Relaxed surfaces of SrRh3O6 (C2/m)

Miller indices refer to the conventional cell with roughly a = 5.3 Å, b = 15.3 Å, c = 17.1 Å, beta = 96.0°. A slab's termination, or an adsorbate's site, needn't be the most stable one. Unless it was free, the lattice is the bulk crystal's, which may come from another functional.

A (001) slab (60 O, 30 Rh and 10 Sr atoms, net moment 3.8 μB), relaxed in r2SCAN:
100
Lattice="8.1394 0 0 -3.46 10.0339 0 0 0 32.3875" pbc="T T F"
Sr -1.144 3.322 8.034
O 5.833 1.98 9.536
O 0.601 2.984 9.532
O -1.719 4.989 9.544
O 2.907 0.946 9.59
O 3.561 3.969 9.568
O 1.161 5.954 9.557
O 4.1 7.014 9.627
O -1.148 8.009 9.634
O 1.804 8.991 9.573
O 4.686 10.008 9.614
Rh 4.658 0.613 10.497
Rh 2.369 2.637 10.493
Rh 2.931 5.648 10.481
Rh 5.837 6.669 10.533
Rh 0.617 7.65 10.483
Rh 3.516 8.677 10.538
Rh -1.715 9.678 10.542
Rh -0.558 1.627 10.577
Rh 5.244 3.655 10.585
Rh 0.033 4.667 10.582
O 4.061 2.297 11.522
O 1.798 4.324 11.517
O 4.654 5.337 11.545
O 2.33 7.315 11.509
O 0.065 9.337 11.512
O 6.387 0.315 11.556
O 1.192 1.335 11.552
O -0.55 6.345 11.55
O 5.275 8.291 11.641
O -1.131 3.292 11.665
Sr 5.603 1.885 13.366
Sr 0.838 3.049 13.365
Sr 3.866 6.897 13.359
Sr -0.889 8.063 13.36
O -1.146 3.322 15.119
O -2.875 8.337 15.113
O 6.391 0.334 15.2
O 1.172 1.341 15.201
O 4.077 2.353 15.197
O 1.749 4.357 15.197
O 4.66 5.35 15.202
O -0.558 6.357 15.201
O 2.346 7.369 15.195
O 0.02 9.373 15.194
Rh 4.647 0.664 16.193
Rh -0.576 1.67 16.194
Rh 2.341 2.676 16.195
Rh 5.247 3.679 16.196
Rh 0.01 4.68 16.195
Rh 2.917 5.682 16.194
Rh -2.306 6.687 16.194
Rh 0.611 7.693 16.193
Rh 3.518 8.695 16.192
Rh -1.72 9.696 16.192
O 2.911 0.987 17.191
O 5.815 1.999 17.187
O 0.597 3.007 17.187
O 3.508 4.001 17.194
O 1.181 6.006 17.193
O 4.086 7.018 17.186
O -1.133 8.024 17.186
O 1.778 9.017 17.19
O -0.006 0.019 17.268
O -1.737 5.038 17.274
Sr 6.149 0.292 19.023
Sr 1.384 1.456 19.022
Sr 4.416 5.312 19.027
Sr -0.339 6.478 19.028
O 8.118 0.049 20.722
O -1.748 5.084 20.747
O 5.795 2.006 20.835
O 0.6 3.026 20.831
O 4.077 7.029 20.837
O -1.126 8.038 20.843
O 2.926 1.044 20.866
O 3.462 4.037 20.876
O 1.197 6.06 20.879
O 1.729 9.051 20.871
Rh 7.546 1.714 21.811
Rh 5.242 3.697 21.845
Rh 0.012 4.697 21.85
Rh 3.494 8.708 21.805
Rh -1.717 9.72 21.802
Rh 4.618 0.704 21.894
Rh 2.329 2.728 21.891
Rh 2.91 5.725 21.905
Rh -2.31 6.706 21.854
Rh 0.597 7.727 21.907
O 4.081 2.395 22.798
O -1.159 3.367 22.773
O 1.723 4.384 22.814
O 4.675 5.366 22.753
O -0.573 6.361 22.761
O 2.366 7.421 22.831
O 5.247 8.385 22.844
O -0.034 9.406 22.82
O 6.386 0.357 22.856
O 1.154 1.361 22.852
Sr 8.131 0.019 24.353

A (130) slab (90 O, 45 Rh and 15 Sr atoms, net moment 5 μB), relaxed in r2SCAN with the first 58 atoms held:
150
Lattice="11.0714 0 0 1.2704 17.0318 0 0 0 27.1013" pbc="T T F"
O 5.195 5.608 11.477
O 9.836 9.297 11.474
Rh 8.151 15.968 11.476
O 0.548 3.624 11.572
O 3.479 14.956 11.643
Rh 5.158 10.302 11.822
Rh 6.899 4.559 11.864
Sr 10 13.09 11.977
O 9.858 16.921 12.044
O 2.269 5.484 12.187
O 6.859 9.267 12.243
O 11.564 11.222 12.175
Rh 5.176 15.915 12.214
O 8.6 3.529 12.303
O 11.569 14.903 12.374
Rh 3.92 4.496 12.602
Rh 2.173 10.152 12.569
O 6.895 16.953 12.764
O 10.303 5.435 12.86
O 8.586 11.214 12.872
Rh 2.191 15.862 12.942
O 5.648 3.369 12.99
O 3.913 9.188 12.978
Sr 3.691 13.01 13.082
O 8.591 14.855 13.123
Rh 0.961 4.539 13.338
Sr 5.608 7.319 13.315
Rh 10.255 10.1 13.292
Sr 7.525 1.629 13.548
O 3.895 16.815 13.507
O 5.567 11.27 13.64
O 7.303 5.45 13.652
Rh 10.295 15.808 13.688
O 2.629 3.424 13.758
O 0.913 9.203 13.769
O 5.591 14.717 13.866
Rh 7.296 10.142 14.028
Rh 9.043 4.486 14.061
O 2.616 11.109 14.327
O 11.989 16.767 14.256
O 4.356 5.371 14.387
O 8.947 9.154 14.443
Rh 7.31 15.755 14.416
O 10.722 3.416 14.455
O 2.628 14.75 14.586
Sr 1.215 1.549 14.653
Rh 6.058 4.337 14.808
Rh 4.316 10.079 14.766
O 9.007 16.714 14.987
O 10.667 11.014 15.057
O 1.379 5.342 15.156
O 6.021 9.031 15.153
Rh 4.335 15.702 15.154
O 7.804 3.359 15.251
O 10.735 14.69 15.321
Rh 3.083 4.293 15.543
Rh 1.342 10.036 15.5
Sr 6.185 12.824 15.656
O 7.3 11.382 7.739
O 9.064 5.855 7.921
O 7.412 15.411 8.004
Rh 8.946 10.479 8.148
Rh 10.691 4.792 8.303
O 6.064 5.671 8.537
O 4.297 11.354 8.523
Sr 2.749 13.288 8.569
Rh 9.004 16.323 8.59
O 10.524 9.531 8.668
O 1.199 3.671 8.828
O 4.358 15.101 8.771
Rh 7.717 4.832 8.938
Rh 5.976 10.435 8.916
O 9.349 0.127 9.189
O 9.416 3.721 9.307
O 7.728 9.392 9.35
O 1.388 11.489 9.336
Sr 7.495 13.293 9.302
Rh 6.015 16.076 9.257
O 3.088 5.79 9.375
O 1.377 15.004 9.554
Rh 4.762 4.924 9.675
Rh 3.02 10.4 9.671
Sr 9.434 7.569 9.752
O 6.431 0.119 9.892
Sr 10.97 1.868 9.938
O 11.156 5.704 9.966
O 9.353 11.582 10.005
Rh 3.057 15.949 10.001
O 6.393 3.699 10.058
O 4.728 9.396 10.081
O 9.37 14.892 10.226
Rh 1.842 4.74 10.346
Rh 11.132 10.427 10.317
O 4.722 17.023 10.541
O 6.428 11.359 10.594
O 8.158 5.616 10.703
Rh 11.143 15.958 10.686
O 3.493 3.685 10.757
O 1.69 9.383 10.764
O 6.452 15.027 10.875
Sr 4.994 1.813 11.029
Rh 9.881 4.598 11.146
Rh 8.136 10.341 11.087
O 1.736 16.956 11.27
O 3.426 11.273 11.363
O 6.027 16.66 15.74
O 9.532 5.259 15.862
O 3.06 9.019 15.932
O 7.723 10.939 15.882
Rh 1.359 15.655 15.893
O 4.793 3.284 16.043
O 7.771 14.643 16.076
Rh 11.158 4.209 16.312
Rh 9.367 9.858 16.283
O 6.494 5.249 16.54
O 3.107 16.643 16.487
O 1.865 3.043 16.624
O 4.818 10.927 16.582
O 11.138 8.904 16.655
Rh 9.443 15.626 16.664
Sr 11.155 12.747 16.787
O 4.813 14.558 16.803
Rh 8.199 4.24 16.948
Sr 1.792 7.061 16.871
Rh 6.453 9.694 16.955
O 8.114 8.783 17.214
O 11.176 16.638 17.152
O 9.83 3.144 17.28
O 3.486 5.246 17.278
O 1.774 10.894 17.342
Sr 3.732 1.382 17.371
Rh 6.485 15.637 17.355
O 1.801 14.467 17.452
Rh 5.245 4.223 17.716
Rh 3.498 9.796 17.699
O 9.982 10.849 17.846
O 8.133 16.646 17.759
O 0.69 5.108 17.957
Sr 8.452 1.375 18.063
O 6.922 3.302 18.108
O 5.15 8.948 18.09
Rh 3.491 15.484 18.078
O 10.052 14.504 18.173
Rh 11.591 9.787 18.335
Rh 2.272 4.17 18.486
O 5.168 16.329 18.616
O 2.169 8.768 18.72
Rh 11.611 15.447 18.821
O 3.931 3.294 18.908
O 2.198 16.151 19.354

A (11-1) slab (90 O, 45 Rh and 15 Sr atoms, net moment 15.1 μB), relaxed in r2SCAN:
150
Lattice="8.1394 0 0 -1.154 17.314 0 0 0 30.2034" pbc="T T F"
O 2.282 1.284 7.716
O 5.086 5.451 7.997
Rh 3.557 6.626 8.034
Rh 0.599 0.547 8.281
O 1.91 7.421 8.276
O 6.345 11.246 8.336
Rh 4.67 12.136 8.4
O 3.086 13.207 8.502
O 5.172 1.729 8.753
O 5.93 16.801 8.948
Rh 3.483 0.861 9.129
O -0.066 5.517 9.073
Rh 6.403 6.532 9.067
O 4.679 7.712 9.295
O 1.112 11.399 9.285
Rh -0.522 12.325 9.392
Sr 3.958 15.291 9.43
O 5.874 13.607 9.53
O 0.007 1.864 9.613
O 0.615 17.145 9.668
Sr 4.438 3.846 9.798
O 2.874 5.674 9.91
Rh 1.169 6.771 9.966
Rh 6.392 0.961 10.114
O 7.567 7.782 10.184
O 4.163 11.469 10.236
Sr 5.916 9.639 10.348
Rh 2.355 12.479 10.29
O 0.698 13.598 10.448
O 2.935 2.049 10.638
O 4.664 0.055 10.657
Sr -0.858 15.472 10.678
O 5.832 5.801 10.82
Sr 7.809 4.019 10.997
Rh 4.059 6.894 11.041
Rh 1.185 1.167 11.154
O 2.364 7.876 11.162
O 7.02 11.735 11.18
Rh 5.287 12.771 11.311
O 3.548 13.795 11.365
O 5.824 2.355 11.542
O 7.576 0.289 11.654
O 0.622 6.084 11.838
Rh 6.996 7.077 12.023
Rh 4.094 1.357 12.131
O 5.239 8.106 12.173
O 1.814 11.966 12.151
Rh 0.065 12.92 12.317
O 6.453 13.999 12.433
O 2.343 0.432 12.639
O 0.613 2.472 12.603
O 3.471 6.221 12.868
Rh 1.749 7.338 12.965
Rh 6.991 1.574 13.114
O -0.019 8.28 13.111
O 4.698 12.121 13.143
Rh 2.962 13.18 13.235
O 1.186 14.182 13.399
O 3.511 2.653 13.591
O 5.25 0.588 13.668
O 6.411 6.407 13.859
Rh 4.658 7.444 13.991
Rh 1.766 1.74 14.115
O 2.935 8.51 14.135
O -0.554 12.366 14.123
Rh 5.872 13.355 14.259
Sr 2.136 16.227 14.303
O 4.12 14.504 14.39
O 0.014 0.843 14.613
O 6.427 2.861 14.584
Sr 2.698 4.75 14.747
O 1.143 6.64 14.796
Rh 7.568 7.706 14.942
Rh 4.679 1.939 15.102
O 5.792 8.678 15.137
Sr 4.102 10.596 15.102
O 2.412 12.515 15.067
Rh 0.637 13.487 15.262
O 7.062 14.553 15.408
Sr 5.507 16.443 15.457
O 2.931 1.018 15.62
O 1.206 3.036 15.59
O 4.085 6.689 15.813
Sr 6.069 4.966 15.901
Rh 2.333 7.837 15.944
Rh 7.592 2.139 16.089
O 0.619 8.827 16.08
O 5.269 12.682 16.069
Rh 3.547 13.749 16.213
O 1.794 14.786 16.344
O 4.109 3.291 16.535
O 5.848 1.226 16.612
O 7.019 7.011 16.805
Rh 5.243 8.013 16.968
Rh 2.368 2.305 17.089
O 3.507 9.072 17.061
O 0.085 12.912 17.092
Rh 6.456 13.854 17.238
O 4.734 14.972 17.335
O 0.606 1.407 17.601
O 7.015 3.447 17.565
O 1.752 7.194 17.77
Rh 0 8.273 17.887
O 2.966 13.087 18.03
Rh 5.265 2.522 18.073
O 6.391 9.227 18.052
Rh 1.209 14.116 18.18
O -0.557 15.108 18.366
O 1.782 3.59 18.55
O 3.535 1.523 18.661
O 4.657 7.398 18.838
Rh 2.918 8.421 18.893
Rh 0.034 2.712 19.05
O 1.184 9.457 19.024
O 5.84 13.317 19.042
Rh 4.146 14.299 19.163
Sr 0.396 17.174 19.207
O 2.373 15.392 19.384
O 4.694 3.823 19.547
Sr 0.923 5.72 19.526
O 6.424 1.829 19.565
O 7.507 7.595 19.755
Rh 5.85 8.713 19.913
Sr 2.289 11.553 19.855
O 4.042 9.724 19.967
O 0.637 13.411 20.019
Rh 2.966 2.918 20.089
Rh 7.036 14.422 20.238
O 5.331 15.518 20.294
Sr 4.92 0.033 20.405
O 7.59 4.047 20.536
O 1.212 2.014 20.59
O 2.331 7.586 20.674
Sr 4.246 5.902 20.774
Rh 0.587 8.868 20.811
O 7.093 9.794 20.918
O 3.526 13.481 20.909
Rh 5.876 3.018 21.075
Rh 1.801 14.661 21.136
O 0.131 15.676 21.13
O 2.275 4.391 21.255
O 4.186 2.15 21.45
O 5.119 7.986 21.701
Rh 3.535 9.056 21.803
Rh 0.621 3.332 21.923
O 1.86 9.947 21.867
O 6.294 13.772 21.928
Rh 4.648 14.566 22.169
O 3.119 15.742 22.206
O 7.077 2.595 22.487

A (131) slab (90 O, 45 Rh and 15 Sr atoms, net moment 6 μB), relaxed in r2SCAN with the first 60 atoms held:
150
Lattice="11.0714 0 0 5.0861 17.6846 0 0 0 27.146" pbc="T T F"
O 10.303 1.967 11.477
Rh 5.158 6.943 11.473
O 6.443 11.744 11.559
Rh 11.125 12.764 11.602
O 6.859 5.844 11.669
O 4.733 13.786 11.656
Rh 0.961 0.991 11.757
O 7.715 17.498 11.936
O 11.564 7.77 12.01
Rh 2.173 6.641 12.173
Sr 10 9.638 12.204
O 7.303 1.818 12.254
Sr 5.608 3.715 12.313
O 3.479 11.533 12.266
Rh 8.151 12.558 12.313
O 3.913 5.613 12.372
O 12.822 13.583 12.36
Sr 6.301 15.477 12.421
Rh 9.043 0.789 12.453
O 15.809 17.345 12.616
O 8.586 7.618 12.69
Rh 10.255 6.44 12.869
O 4.356 1.587 12.956
O 11.569 11.329 12.97
Rh 5.176 12.352 13.024
O 11.984 5.464 13.149
O 9.858 13.371 13.067
Rh 6.058 0.488 13.153
Sr 3.691 9.33 13.269
O 12.89 17.123 13.383
O 5.567 7.512 13.452
Rh 7.296 6.328 13.597
O 1.379 1.398 13.702
O 8.591 11.127 13.693
Rh 13.262 12.149 13.725
O 8.947 5.276 13.798
O 6.895 13.253 13.778
Rh 3.083 0.292 13.862
O 2.616 7.212 14.091
O 9.87 16.878 14.078
Rh 4.316 6.114 14.306
O 9.524 1.13 14.37
O 5.591 10.837 14.391
Rh 10.295 11.941 14.444
O 6.021 5.007 14.467
O 3.895 12.963 14.476
Rh 0.104 0.077 14.571
O 6.919 16.578 14.716
O 10.667 6.967 14.786
Sr 8.795 14.76 14.9
O 6.487 0.942 15.019
Rh 12.414 5.918 15.016
O 13.699 10.719 15.102
Rh 7.31 11.738 15.145
O 3.044 4.818 15.212
O 11.989 12.761 15.199
Rh 13.303 17.65 15.3
O 14.971 16.473 15.479
O 7.749 6.745 15.553
Rh 9.429 5.616 15.716
O 7.304 8.757 7.672
Rh 8.953 7.799 7.926
O 3.014 2.833 7.951
O 10.224 13.401 8.025
Rh 4.653 1.938 8.297
O 10.517 6.743 8.259
O 4.303 8.619 8.45
O 6.208 0.637 8.558
Rh 5.976 7.625 8.649
O 11.113 2.759 8.759
O 7.332 12.591 8.76
Rh 11.941 13.802 8.768
O 7.741 6.501 8.877
Rh 1.726 1.854 8.984
Sr 13.833 10.49 8.988
O 3.404 0.652 9.074
Sr 9.52 4.579 9.115
Sr 9.906 16.41 9.214
O 12.456 8.59 9.268
Rh 3.019 7.452 9.38
O 8.199 2.554 9.528
Rh 8.982 13.354 9.459
O 4.724 6.38 9.591
Sr 7.464 10.337 9.582
O 4.36 12.179 9.608
O 13.596 14.357 9.62
Rh 9.886 1.508 9.651
O 0.543 0.47 9.841
Rh 11.132 7.369 10.025
O 9.353 8.581 9.959
O 5.201 2.41 10.129
O 12.393 12.114 10.138
Rh 6.019 13.088 10.168
Rh 6.909 1.319 10.266
O 12.752 6.242 10.255
O 10.734 14.33 10.333
O 8.578 0.21 10.53
O 6.418 8.212 10.477
O 2.253 2.224 10.845
Rh 8.126 7.136 10.763
O 9.396 11.919 10.831
O 9.823 6.072 10.944
Rh 14.123 12.955 10.853
O 7.696 14.031 10.933
Rh 3.901 1.105 11.044
O 3.423 7.985 11.212
O 10.722 17.629 11.189
Sr 12.661 15.805 11.397
Sr 6.243 8.63 15.693
O 3.492 0.763 15.821
Sr 1.81 2.623 15.847
O 11.164 4.575 15.916
O 10.727 10.522 15.884
Rh 4.333 11.544 15.855
O 9 12.549 15.874
Sr 13.554 14.435 15.907
Rh 10.315 17.434 16.069
O 4.845 6.582 16.247
O 11.995 16.31 16.215
Rh 6.479 5.288 16.367
O 0.566 0.527 16.511
O 8.145 4.451 16.554
O 7.772 10.332 16.574
Rh 12.414 11.374 16.625
O 6.039 12.362 16.619
Rh 7.331 17.02 16.63
Sr 11.348 8.331 16.795
O 9.061 16.107 16.814
O 12.894 6.382 16.996
Rh 3.523 5.224 17.097
O 8.69 0.341 17.235
O 4.805 10.084 17.186
O 5.177 4.32 17.311
Rh 9.448 11.306 17.339
O 14.171 12.342 17.28
Rh 15.429 16.871 17.35
O 10.061 6.323 17.478
O 6.023 15.858 17.556
Rh 11.611 5.117 17.739
O 5.848 0.202 17.84
O 2.186 4.021 17.894
O 12.96 9.932 17.918
O 11.11 11.963 17.935
Rh 6.476 11.026 18.02
Rh 12.493 16.829 18.031
O 14.154 15.514 18.15
Sr 4.914 13.834 18.412
Rh 3.518 10.621 18.626
O 8.16 11.657 18.673
O 5.087 11.514 19.369

A (130) slab (90 O, 45 Rh and 15 Sr atoms, net moment 4.8 μB), relaxed in r2SCAN with the first 57 atoms held:
150
Lattice="11.0714 0 0 1.2704 17.0318 0 0 0 26.63" pbc="T T F"
O 1.751 16.98 11.309
O 3.412 11.28 11.379
O 5.195 5.608 11.477
O 9.836 9.297 11.474
Rh 8.151 15.968 11.476
O 0.548 3.624 11.572
O 3.479 14.956 11.643
Rh 5.158 10.302 11.822
Rh 6.899 4.559 11.864
Sr 10 13.09 11.977
O 9.858 16.921 12.044
O 2.269 5.484 12.187
O 6.859 9.267 12.243
O 11.564 11.222 12.175
Rh 5.176 15.915 12.214
O 8.6 3.529 12.303
O 11.569 14.903 12.374
Rh 3.92 4.496 12.602
Rh 2.173 10.152 12.569
O 6.895 16.953 12.764
O 10.303 5.435 12.86
O 8.586 11.214 12.872
Rh 2.191 15.862 12.942
O 5.648 3.369 12.99
O 3.913 9.188 12.978
Sr 3.691 13.01 13.082
O 8.591 14.855 13.123
Rh 0.961 4.539 13.338
Sr 5.608 7.319 13.315
Rh 10.255 10.1 13.292
Sr 7.525 1.629 13.548
O 3.895 16.815 13.507
O 5.567 11.27 13.64
O 7.303 5.45 13.652
Rh 10.295 15.808 13.688
O 2.629 3.424 13.758
O 0.913 9.203 13.769
O 5.591 14.717 13.866
Rh 7.296 10.142 14.028
Rh 9.043 4.486 14.061
O 2.616 11.109 14.327
O 11.989 16.767 14.256
O 4.356 5.371 14.387
O 8.947 9.154 14.443
Rh 7.31 15.755 14.416
O 10.722 3.416 14.455
O 2.628 14.75 14.586
Sr 1.215 1.549 14.653
Rh 6.058 4.337 14.808
Rh 4.316 10.079 14.766
O 9.007 16.714 14.987
O 10.667 11.014 15.057
O 1.379 5.342 15.156
O 6.021 9.031 15.153
Rh 4.335 15.702 15.154
O 7.804 3.359 15.251
O 10.735 14.69 15.321
O 7.291 11.35 7.73
O 9.058 5.856 7.916
O 7.331 15.292 8.014
Rh 11.959 16.435 7.965
Rh 8.948 10.47 8.15
Rh 10.702 4.834 8.302
O 1.308 0.136 8.359
O 6.08 5.674 8.541
O 4.304 11.347 8.523
Rh 8.991 16.088 8.516
Sr 2.812 13.265 8.58
O 10.533 9.533 8.672
O 1.246 3.77 8.794
Rh 7.729 4.824 8.939
Rh 5.975 10.409 8.914
O 4.38 15.038 8.852
O 9.318 0.119 9.086
O 9.458 3.718 9.301
Sr 7.45 13.231 9.324
Rh 6.011 16.044 9.274
O 3.11 5.85 9.411
O 7.733 9.382 9.353
O 1.389 11.519 9.359
O 1.297 15.122 9.364
Rh 4.771 4.936 9.675
Rh 3.018 10.404 9.68
Sr 9.431 7.571 9.758
O 6.41 0.11 9.873
Sr 11.177 1.904 9.877
O 11.157 5.727 9.978
O 9.351 11.589 10.007
Rh 3.064 16.063 9.966
O 6.4 3.701 10.055
O 4.719 9.389 10.089
O 9.379 14.946 10.195
Rh 1.857 4.781 10.347
Rh 11.132 10.433 10.318
O 6.421 11.342 10.592
O 4.724 17.018 10.552
O 3.494 3.697 10.749
O 8.165 5.611 10.702
O 1.687 9.387 10.766
Rh 11.106 16.006 10.752
O 6.46 15.018 10.891
Sr 5.017 1.817 11.002
Rh 9.886 4.595 11.144
Rh 8.136 10.337 11.088
Rh 3.081 4.296 15.542
Rh 1.332 10.039 15.484
Sr 6.223 12.803 15.604
O 6.028 16.644 15.745
O 9.527 5.254 15.867
O 3.057 9.019 15.923
O 7.729 10.936 15.882
Rh 1.34 15.695 15.92
O 4.79 3.28 16.034
O 7.759 14.639 16.052
Rh 11.157 4.21 16.313
Rh 9.374 9.865 16.283
O 3.104 16.768 16.403
O 6.493 5.237 16.548
O 1.863 3.054 16.624
O 11.139 8.904 16.646
O 4.824 10.928 16.58
O 4.795 14.509 16.739
Rh 9.452 15.578 16.682
Sr 11.259 12.771 16.812
Sr 1.799 7.058 16.87
Rh 8.198 4.228 16.952
Rh 6.458 9.695 16.955
O 11.054 16.678 16.99
O 8.122 8.792 17.218
Sr 3.724 1.358 17.313
O 9.834 3.144 17.293
O 3.493 5.241 17.281
O 1.79 10.887 17.336
Rh 6.48 15.592 17.343
O 1.901 14.544 17.43
Rh 5.245 4.2 17.714
Rh 3.503 9.788 17.692
O 8.137 16.617 17.729
O 10.009 10.866 17.827
O 9.77 14.339 17.932
O 0.696 5.105 17.961
Rh 3.502 15.355 18.042
Sr 8.477 1.349 18.059
O 6.922 3.276 18.102
O 5.155 8.943 18.086
Rh 11.6 9.786 18.326
Rh 2.274 4.158 18.483
O 5.093 16.291 18.599
O 2.173 8.756 18.714
O 3.92 3.255 18.891

A (112) slab (90 O, 45 Rh and 15 Sr atoms, net moment 4.4 μB), relaxed in r2SCAN with the first 81 atoms held:
150
Lattice="8.1394 0 0 4.0361 20.6293 0 0 0 30.7898" pbc="T T F"
Sr 10.138 16.489 11.94
O 2.902 14.234 11.976
O 2.333 11.655 12.202
O 8.144 0.145 12.325
O 5.201 18.441 12.365
Rh 8.724 19.591 12.375
Rh 4.069 12.661 12.501
O 4.108 4.516 12.594
Rh 7.567 5.737 12.633
O 2.87 6.893 12.618
O 5.812 13.664 12.791
O 5.238 11.087 13.038
O 8.157 17.748 13.102
Rh 11.63 19.102 13.237
O 6.995 20.225 13.25
Rh 6.985 12.09 13.329
O 6.975 3.955 13.409
Rh 2.341 5.077 13.422
O 5.814 6.432 13.556
O 8.733 13.093 13.62
O 8.158 10.515 13.868
O 11.101 17.287 14.041
Rh 6.404 18.443 14.026
O 9.863 19.664 14.064
Rh 9.902 11.519 14.158
O 1.791 3.405 14.333
Rh 5.247 4.588 14.283
O 8.77 5.739 14.293
O 3.498 12.525 14.457
Sr 3.832 7.691 14.718
O 2.93 9.946 14.682
O 4.712 19.051 14.827
O 5.811 16.677 14.851
Rh 9.312 17.874 14.851
Rh 4.669 10.951 14.983
O 4.67 2.822 15.098
Rh 8.143 3.942 15.07
O 3.499 5.23 15.106
Sr 5.016 14.307 15.108
O 6.416 12.039 15.299
Sr 4.102 0.352 15.395
O 5.825 9.295 15.491
Sr 7.225 7.027 15.681
O 8.742 16.103 15.683
Rh 4.097 17.391 15.72
O 7.571 18.511 15.692
Rh 7.572 10.383 15.807
Rh 2.929 3.459 15.938
O 6.43 4.656 15.939
O 7.529 2.282 15.963
O 9.311 11.387 16.107
Sr 8.408 13.643 16.072
O 8.743 8.809 16.333
O 3.471 15.595 16.497
Rh 6.994 16.745 16.507
O 10.45 17.928 16.457
Rh 2.339 9.814 16.632
O 2.378 1.669 16.726
O 1.14 4.047 16.749
Rh 5.837 2.89 16.764
O 4.082 10.818 16.922
O 3.508 8.24 17.17
O 6.427 14.901 17.233
Rh 9.9 16.256 17.368
O 5.265 17.379 17.381
O 5.245 1.108 17.54
Rh 5.255 9.243 17.461
Rh 0.611 2.231 17.553
O 4.084 3.586 17.688
O 7.003 10.247 17.751
O 6.428 7.669 17.999
O 9.371 14.44 18.172
Rh 4.674 15.597 18.157
O 8.133 16.818 18.195
Rh 8.172 8.673 18.289
Rh 3.517 1.742 18.414
O 7.04 2.892 18.424
O 8.2 0.559 18.465
O 9.907 9.678 18.588
Sr 2.102 4.844 18.849
O 9.339 7.1 18.814
O 2.851 7.992 7.783
O 5.765 7.327 8.563
Rh 9.304 8.476 8.58
Rh 4.069 7.801 9.215
O 8.698 6.777 9.293
O 7.657 9.224 9.602
O 10.022 13.371 9.819
Rh 3.542 14.204 9.904
O 4.684 20.171 10.01
Rh 6.954 7.383 10.089
O 2.36 8.593 10.118
O 3.51 6.169 10.201
O 5.183 15.256 10.212
Sr 5.718 10.448 10.648
O 4.715 12.667 10.577
Rh 11.127 20.584 10.731
O 5.214 8.067 10.936
Rh 6.402 13.831 10.908
O 7.49 19.269 10.867
O 6.373 5.615 10.977
Rh 1.74 6.781 10.953
Sr 6.665 16.901 11.164
O 8.111 14.89 11.268
O 7.579 12.13 11.352
O 10.429 18.912 11.52
Rh 5.843 20.097 11.537
O 5.391 0.648 11.607
Sr 5.742 3.051 11.573
Sr 9.017 9.816 11.648
Rh 9.302 13.269 11.635
O 1.126 5.093 11.813
Rh 4.656 6.305 11.807
O 8.154 7.469 11.763
O 4.09 13.863 19.024
Rh 7.585 15.02 18.982
O 11.115 16.238 18.977
Rh 2.942 8.105 19.111
Sr 3.246 11.51 19.149
O 2.811 0.047 19.171
Rh 6.401 1.226 19.249
O 1.807 2.4 19.249
Sr 6.5 18.277 19.223
O 4.67 9.19 19.427
O 4.099 6.423 19.556
Sr 5.573 4.379 19.658
Rh 10.503 14.546 19.835
O 5.869 15.71 19.811
O 4.749 2.026 19.926
O 7.029 13.249 19.854
Rh 5.842 7.505 19.959
Rh 1.116 0.745 20.056
Sr 6.537 10.824 20.202
O 7.107 6.022 20.33
O 7.535 8.59 20.255
O 8.732 15.154 20.587
Rh 8.762 7.01 20.718
O 9.89 12.734 20.667
Rh 5.292 13.939 20.699
O 7.557 1.143 20.774
O 2.345 8.106 21
O 1.878 5.546 21.247
O 4.594 12.102 21.189
O 3.547 14.545 21.495
Rh 8.177 13.521 21.571
Rh 3.422 6.614 21.712
O 5.092 7.434 21.757
Rh 2.942 12.846 22.208
O 6.482 13.994 22.222
O 9.395 13.329 23.002
